Relaxed point defects in Zn24S23 (Pm)

Each is one defect in a periodic cell, named by the atoms that it adds and removes. Nearby atoms may have rearranged, and its site needn't be the most stable one. Unless it was free, the lattice is the bulk crystal's, which may come from another functional.

One Zn vacancy (S69Zn71), relaxed in r2SCAN:
140
Lattice="0 -11.335 0 -11.4279 -22.6701 -0.0004 0.2553 0 -21.2603" pbc="T T T"
Zn -6.527 -22.67 -21.088
Zn -2.693 -11.335 -21.125
S -9.326 -30.216 -20.173
S -9.326 -26.459 -20.173
S -5.495 -18.982 -20.077
S -5.495 -15.023 -20.077
S -1.695 -15.022 -20.074
S -1.695 -7.648 -20.074
Zn -5.651 -21.143 -19.058
Zn -5.651 -12.863 -19.058
Zn -1.904 -12.846 -19.098
Zn -1.904 -9.824 -19.098
Zn -9.363 -28.338 -18.835
Zn -5.547 -17.003 -18.825
Zn -1.747 -5.668 -18.838
Zn -9.461 -24.937 -18.546
Zn -9.461 -20.403 -18.546
S -3.762 -13.124 -17.641
S -3.762 -9.547 -17.641
S -0.01 -9.533 -17.593
S -0.01 -1.802 -17.593
S -7.492 -24.494 -17.547
S -7.492 -20.846 -17.547
S -7.465 -17.003 -17.499
S -3.653 -17.003 -17.505
S 0.155 -5.668 -17.5
Zn -3.725 -18.967 -16.279
Zn -3.725 -15.038 -16.279
Zn -7.483 -26.428 -16.181
Zn -7.483 -18.912 -16.181
Zn -3.731 -11.335 -16.179
Zn 0.041 -7.595 -16.209
Zn 0.041 -3.74 -16.209
Zn -7.554 -22.67 -16.107
Zn 0.096 -11.335 -16.13
S -9.442 -30.26 -14.901
S -9.442 -26.416 -14.901
S -5.592 -18.918 -14.865
S -5.592 -15.087 -14.865
S -1.846 -15.081 -14.88
S -1.846 -7.589 -14.88
S -9.452 -22.67 -14.803
S -5.627 -22.67 -14.822
S -1.833 -11.335 -14.834
Zn -9.453 -28.338 -13.558
Zn -9.449 -24.581 -13.468
Zn -9.449 -20.759 -13.468
Zn -5.628 -20.78 -13.469
Zn -5.618 -17.003 -13.529
Zn -5.628 -13.225 -13.469
Zn -1.832 -13.224 -13.477
Zn -1.832 -9.446 -13.477
Zn -1.843 -5.668 -13.545
S -7.542 -24.569 -12.151
S -7.542 -20.771 -12.151
S -7.546 -17.003 -12.212
S -3.727 -17.003 -12.177
S 0.072 -5.668 -12.208
S -3.729 -13.23 -12.137
S -3.729 -9.44 -12.137
S 0.072 -9.436 -12.147
S 0.072 -1.899 -12.147
Zn -7.552 -26.472 -10.807
Zn -7.553 -22.67 -10.8
Zn -7.552 -18.868 -10.807
Zn -3.737 -18.875 -10.788
Zn -3.737 -15.13 -10.788
Zn -3.737 -11.335 -10.785
Zn 0.07 -11.335 -10.795
Zn 0.068 -7.532 -10.801
Zn 0.068 -3.803 -10.801
S -9.454 -30.207 -9.466
S -9.454 -26.469 -9.466
S -9.455 -22.67 -9.468
S -5.652 -22.67 -9.47
S -5.653 -18.874 -9.467
S -5.653 -15.131 -9.467
S -1.832 -15.133 -9.457
S -1.832 -11.335 -9.461
S -1.832 -7.538 -9.457
Zn -9.458 -28.338 -8.068
Zn -9.463 -24.568 -8.114
Zn -9.463 -20.772 -8.114
Zn -5.662 -20.775 -8.119
Zn -5.664 -17.003 -8.075
Zn -5.662 -13.231 -8.119
Zn -1.837 -13.232 -8.108
Zn -1.837 -9.438 -8.108
Zn -1.838 -5.668 -8.061
S -7.561 -24.562 -6.781
S -7.561 -20.778 -6.781
S -3.756 -13.226 -6.796
S -3.756 -9.444 -6.796
S 0.065 -9.443 -6.779
S 0.065 -1.892 -6.779
S -7.558 -17.003 -6.717
S -3.761 -17.003 -6.741
S 0.069 -5.668 -6.724
Zn -7.577 -26.419 -5.377
Zn -7.571 -22.67 -5.421
Zn -7.577 -18.921 -5.377
Zn -3.768 -18.917 -5.407
Zn -3.768 -15.088 -5.407
Zn -3.741 -11.335 -5.437
Zn 0.062 -11.335 -5.415
Zn 0.062 -7.581 -5.38
Zn 0.062 -3.754 -5.38
S -9.461 -22.67 -4.088
S -1.87 -15.076 -4.08
S -5.652 -11.335 -4.109
S -1.853 -11.335 -4.112
S -1.87 -7.594 -4.08
S -9.468 -26.384 -4.028
S -9.468 -18.956 -4.028
S -5.662 -18.947 -4.042
S -5.662 -15.058 -4.042
Zn -9.543 -28.338 -2.785
Zn -5.705 -17.003 -2.78
Zn -1.91 -5.668 -2.796
Zn -5.645 -20.851 -2.674
Zn -5.645 -13.154 -2.674
Zn -1.774 -13.19 -2.695
Zn -1.774 -9.48 -2.695
Zn -9.553 -24.475 -2.619
Zn -9.553 -20.865 -2.619
S -7.623 -17.003 -1.464
S -0.024 -5.668 -1.463
S -3.814 -17.003 -1.445
S -11.407 -32.282 -1.298
S -11.407 -24.393 -1.298
S -7.538 -24.407 -1.295
S -7.538 -20.933 -1.295
S -3.714 -13.088 -1.319
S -3.714 -9.582 -1.319
Zn -7.596 -18.918 -0.176
Zn -3.829 -18.922 -0.15
Zn -7.596 -15.087 -0.176
Zn -3.829 -15.083 -0.15
Zn -0.107 -7.628 -0.243
Zn -0.107 -3.707 -0.243
